Relaxed crystal structures

SrBiCoSbO6 (Ama2), relaxed in r2SCAN+U:
{"group": "Ama2", "cell": {"a": 10.868, "b": 5.735, "c": 9.788}, "sites": [["Sr", "4b", 0.25, 0.0047, 0], ["Bi", "4a", 0, 0, 0.3341], ["Co", "4b", 0.25, 0.0069, 0.6643], ["Sb", "4a", 0, 0, 0.6691], ["O", "8c", 0.1136, 0.3715, 0.027], ["O", "8c", 0.1154, 0.2714, 0.6738], ["O", "8c", 0.1145, 0.3528, 0.3021]]}

SrBiCoSbO6 (P21), relaxed in r2SCAN+U:
{"group": "P2_1", "cell": {"a": 5.579, "b": 5.796, "c": 7.982, "beta": 90.13}, "sites": [["Bi", "2a", 0.7459, 0.05, -0.0266], ["Sr", "2a", 0.7571, 0.9393, 0.4972], ["Co", "2a", 0.7543, 0.4904, 0.7477], ["Sb", "2a", 0.2503, -0.0275, 0.7487], ["O", "2a", 0.8316, 0.4413, 0.0052], ["O", "2a", 0.6851, 0.5044, 0.4911], ["O", "2a", 0.4614, 0.2439, 0.8022], ["O", "2a", 0.0553, 0.6946, 0.7119], ["O", "2a", 0.9539, 0.1671, 0.7341], ["O", "2a", 0.5415, 0.781, 0.7908]]}

SrBiCoSbO6 (R3), relaxed in r2SCAN+U:
{"group": "R3", "cell": {"a": 5.659, "c": 14.089}, "sites": [["Co", "3a", 0, 0, -0.005], ["Sb", "3a", 0, 0, 0.506], ["Bi", "3a", 0, 0, 0.2206], ["Sr", "3a", 0, 0, 0.7424], ["O", "9b", 0.4144, -0.015, 0.2548], ["O", "9b", 0.5546, -0.0086, 0.7666]]}

SrBiCoSbO6 (Pc), relaxed in r2SCAN+U:
{"group": "Pn", "cell": {"a": 5.566, "b": 5.78, "c": 8.028, "beta": 90.12}, "sites": [["Bi", "2a", 0.985, 0.8123, 0.226], ["Sr", "2a", -0.0071, 0.7094, 0.7507], ["Co", "2a", -0.016, 0.2591, 0.0003], ["Sb", "2a", 0.4818, 0.7444, 0.0056], ["O", "2a", 0.0432, 0.2095, 0.2643], ["O", "2a", 0.8933, 0.2736, 0.7484], ["O", "2a", 0.6917, 0.0156, 0.0553], ["O", "2a", 0.2894, 0.4651, 0.964], ["O", "2a", 0.1807, 0.9381, 0.9916], ["O", "2a", 0.7753, 0.5544, 0.0444]]}

SrBiCoSbO6 (P-1), relaxed in r2SCAN+U:
{"group": "P-1", "cell": {"a": 5.595, "b": 5.739, "c": 7.943, "alpha": 90.34, "beta": 89.75, "gamma": 90.41}, "sites": [["Bi", "2i", 0.9928, 0.0583, 0.2496], ["Sr", "2i", 0.5116, 0.5441, 0.251], ["Co", "1c", 0, 0.5, 0], ["Co", "1f", 0.5, 0, 0.5], ["Sb", "1d", 0.5, 0, 0], ["Sb", "1g", 0, 0.5, 0.5], ["O", "2i", 0.0767, 0.4593, 0.2566], ["O", "2i", 0.4031, 0.9848, 0.2429], ["O", "2i", 0.7072, 0.2731, 0.0481], ["O", "2i", 0.8107, 0.789, 0.4565], ["O", "2i", 0.2154, 0.1997, 0.9577], ["O", "2i", 0.2815, 0.7035, 0.5387]]}

SrBiCoSbO6 (Pc), relaxed in r2SCAN+U:
{"group": "Pc", "cell": {"a": 5.618, "b": 5.736, "c": 16.105, "beta": 89.98}, "sites": [["Co", "2a", 0, 0.5107, 0], ["Co", "2a", 0.4993, 0.9846, 0.2505], ["Sb", "2a", 0.4985, -0.0067, 0.0049], ["Sb", "2a", -0.001, 0.5035, 0.254], ["Bi", "2a", 0.0023, 0.0548, 0.1129], ["Bi", "2a", 0.4971, 0.4324, 0.3628], ["Sr", "2a", 0.5101, 0.5304, 0.1277], ["Sr", "2a", -0.0055, 0.976, 0.3717], ["O", "2a", 0.7135, 0.2587, 0.0263], ["O", "2a", 0.3077, 0.7029, 0.9883], ["O", "2a", 0.2005, 0.1814, 0.997], ["O", "2a", 0.7882, 0.7964, 0.0254], ["O", "2a", 0.224, 0.2382, 0.2789], ["O", "2a", 0.7977, 0.7767, 0.2338], ["O", "2a", 0.7111, 0.2951, 0.2472], ["O", "2a", 0.2816, 0.7022, 0.2715], ["O", "2a", 0.0593, 0.4541, 0.1337], ["O", "2a", 0.4113, 0.9766, 0.1253], ["O", "2a", 0.5548, 0.0302, 0.3833], ["O", "2a", 0.9238, 0.5132, 0.3754]]}

SrBiCoSbO6 (P21), relaxed in r2SCAN+U:
{"group": "P2_1", "cell": {"a": 11.201, "b": 5.781, "c": 7.994, "beta": 90.19}, "sites": [["Bi", "2a", 0.3749, 0.05, 0.9673], ["Sr", "2a", 0.8705, 0.0362, 0.0035], ["Sr", "2a", 0.3794, 0.9483, 0.4931], ["Bi", "2a", 0.8786, 0.9196, 0.5315], ["Co", "2a", 0.3764, 0.5008, 0.7466], ["Co", "2a", 0.8717, 0.4798, 0.7562], ["Sb", "2a", 0.1254, 0.9969, 0.7526], ["Sb", "2a", 0.6257, 0.9871, 0.7486], ["O", "2a", 0.4102, 0.4495, 0.0065], ["O", "2a", 0.9128, 0.4696, 0.009], ["O", "2a", 0.3405, 0.5087, 0.4933], ["O", "2a", 0.8369, 0.5391, 0.491], ["O", "2a", 0.2358, 0.2589, 0.8065], ["O", "2a", 0.7213, 0.2682, 0.7908], ["O", "2a", 0.0174, 0.7322, 0.6962], ["O", "2a", 0.5262, 0.7098, 0.7127], ["O", "2a", 0.4753, 0.1758, 0.7336], ["O", "2a", 0.9858, 0.2031, 0.7113], ["O", "2a", 0.2679, 0.7936, 0.7851], ["O", "2a", 0.7769, 0.8019, 0.7677]]}

SrBiCoSbO6 (Pc), relaxed in r2SCAN+U:
{"group": "Pa", "cell": {"a": 11.47, "b": 5.634, "c": 7.992, "beta": 90.34}, "sites": [["Co", "2a", 0, 0.4845, 0], ["Co", "2a", 0.249, 0.0001, 0.5019], ["Sb", "2a", 0.2499, 0.007, 0.002], ["Sb", "2a", -0.0016, 0.4864, 0.5034], ["Bi", "2a", -0.0007, 0.0498, 0.2719], ["Bi", "2a", 0.2487, 0.5348, 0.7662], ["Sr", "2a", 0.2535, 0.498, 0.2474], ["Sr", "2a", -0.0023, -0.0281, 0.7561], ["O", "2a", 0.358, 0.279, 0.0051], ["O", "2a", 0.3789, 0.7866, 0.0589], ["O", "2a", 0.1221, 0.2192, 0.9429], ["O", "2a", 0.1457, 0.7153, 0.9669], ["O", "2a", 0.3902, 0.2484, 0.4636], ["O", "2a", 0.3742, 0.7515, 0.4434], ["O", "2a", 0.0965, 0.1912, 0.5216], ["O", "2a", 0.1339, 0.691, 0.5476], ["O", "2a", 0.0358, 0.451, 0.2576], ["O", "2a", 0.2096, 1.025, 0.241], ["O", "2a", 0.9577, 0.4733, 0.7419], ["O", "2a", 0.2845, 0.9316, 0.7584]]}

SrBiCoSbO6 (Pc), relaxed in r2SCAN+U:
{"group": "Pn", "cell": {"a": 5.641, "b": 5.69, "c": 8.024, "beta": 90.87}, "sites": [["Bi", "2a", 0.985, 0.8073, 0.222], ["Sr", "2a", 0.9867, 0.7107, 0.7454], ["Sb", "2a", 0.9763, 0.2527, -0.0007], ["Co", "2a", 0.4772, 0.7442, -0.0031], ["O", "2a", 0.0453, 0.2162, 0.245], ["O", "2a", 0.89, 0.2596, 0.7577], ["O", "2a", 0.705, 0.0363, 0.0454], ["O", "2a", 0.2589, 0.4438, 0.9645], ["O", "2a", 0.1604, 0.9481, 0.9839], ["O", "2a", 0.784, 0.5381, 0.0429]]}

SrBiCoSbO6 (R3), relaxed in r2SCAN+U:
{"group": "R3", "cell": {"a": 5.72, "c": 13.71}, "sites": [["Sb", "3a", 0, 0, 0.003], ["Co", "3a", 0, 0, 0.5027], ["Bi", "3a", 0, 0, 0.2278], ["Sr", "3a", 0, 0, 0.7499], ["O", "9b", 0.4282, 0.0102, 0.2597], ["O", "9b", 0.5492, -0.0345, 0.7665]]}

SrLaCoSbO6 (Pc), relaxed in r2SCAN+U:
{"group": "Pn", "cell": {"a": 5.652, "b": 5.7, "c": 7.976, "beta": 90.04}, "sites": [["La", "2a", 0.985, 0.7912, 0.226], ["Sr", "2a", 0.0009, 0.7182, 0.7267], ["Co", "2a", -0.0061, 0.2527, -0.0232], ["Sb", "2a", 0.4946, 0.7473, -0.023], ["O", "2a", 0.0639, 0.2277, 0.2342], ["O", "2a", 0.91, 0.2661, 0.7193], ["O", "2a", 0.7057, 0.021, 0.0183], ["O", "2a", 0.2962, 0.466, 0.9336], ["O", "2a", 0.222, 0.9614, 0.9406], ["O", "2a", 0.7758, 0.5463, 0.0192]]}

SrLaCoSbO6 (R3), relaxed in r2SCAN+U:
{"group": "R3", "cell": {"a": 5.694, "c": 13.667}, "sites": [["Sr", "3a", 0, 0, 0], ["La", "3a", 0, 0, 0.4984], ["Co", "3a", 0, 0, 0.749], ["Sb", "3a", 0, 0, 0.249], ["O", "9b", 0.0109, 0.5682, -0.0031], ["O", "9b", 0.0974, 0.3472, 0.8325]]}

SrBiCoSbO6 (Pbca), relaxed in r2SCAN+U:
{"group": "Pbca", "cell": {"a": 6.029, "b": 12.306, "c": 15.448}, "sites": [["Sr", "8c", 0.0712, 0.1889, 0.1892], ["Bi", "8c", 0.0108, 0.1636, 0.938], ["Co", "8c", 0.1764, 0.0714, 0.757], ["Sb", "8c", 0.0347, 0.0675, 0.4161], ["O", "8c", 0.0926, 0.6646, 0.7077], ["O", "8c", 0.0963, 0.5634, 0.2008], ["O", "8c", 0.1371, 0.062, 0.5414], ["O", "8c", 0.2043, 0.6734, 0.0534], ["O", "8c", 0.212, 0.023, 0.8776], ["O", "8c", 0.2173, 0.1989, 0.39]]}
